Relaxed point defects in Cu3Ir2ScZr4Sn5 (C2)

Each is one defect in a periodic cell, named by the atoms that it adds and removes. Nearby atoms may have rearranged, and its site needn't be the most stable one. Unless it was free, the lattice is the bulk crystal's, which may come from another functional.

One Cu vacancy (Cu11Ir8Sc4Sn20Zr16), relaxed in r2SCAN:
59
Lattice="-6.9973 6.2718 -7.0142 6.9973 6.2718 7.0142 7.0238 -6.2718 -7.0087" pbc="T T T"
Sn 0.759 1.544 -11.952
Ir 1.391 -0.042 -9.787
Zr -0.682 1.557 -9.14
Cu 4.217 -3.135 -8.385
Cu 4.216 3.141 -8.391
Zr 2.106 -1.553 -7.725
Sn 2.127 1.616 -7.703
Sn -4.881 4.724 -7.711
Zr 2.155 4.812 -7.609
Cu 0.015 3.137 -7.016
Sn 4.909 -1.569 -6.323
Zr 4.932 1.571 -6.299
Zr -2.084 4.709 -6.303
Sn 4.927 4.725 -6.34
Cu 2.822 0.005 -5.632
Zr 7.716 -1.58 -4.874
Sn 7.773 1.546 -4.918
Zr 0.708 1.552 -4.881
Sn 0.751 4.673 -4.943
Zr 7.72 4.694 -4.883
Zr 0.807 7.758 -4.912
Ir 5.641 -3.186 -4.239
Ir 5.644 3.094 -4.232
Ir -1.36 6.231 -4.239
Sc 3.481 4.714 -3.609
Sc 3.516 -1.613 -3.509
Sn 10.517 -1.606 -3.478
Sn 3.512 1.548 -3.506
Sc 10.521 1.518 -3.493
Sn -3.494 4.671 -3.507
Sc -3.497 7.788 -3.511
Sn 3.514 7.794 -3.485
Ir 8.393 -0.052 -2.758
Ir 1.379 3.092 -2.773
Ir 1.379 9.36 -2.782
Sn 6.278 -1.594 -2.071
Sn -0.76 1.549 -2.059
Zr 6.316 1.563 -2.127
Zr -0.694 4.697 -2.131
Sn 6.243 4.689 -2.088
Sn -0.743 7.822 -2.104
Cu 4.208 0.007 -1.381
Cu 4.201 6.275 -1.376
Zr 2.102 1.577 -0.715
Sn 9.117 1.611 -0.676
Sn 2.122 4.723 -0.703
Zr 2.093 7.846 -0.711
Cu 0.002 0.004 -0.001
Cu 7.006 3.141 0.003
Cu 0.001 6.269 0
Sn 4.917 1.59 0.702
Zr 4.914 4.713 0.721
Sn 4.899 7.859 0.698
Zr 11.805 1.488 0.762
Cu 2.807 3.141 1.385
Cu 2.808 9.411 1.383
Sn 7.759 4.666 2.082
Ir 5.63 6.228 2.782
Zr 6.312 4.69 4.882
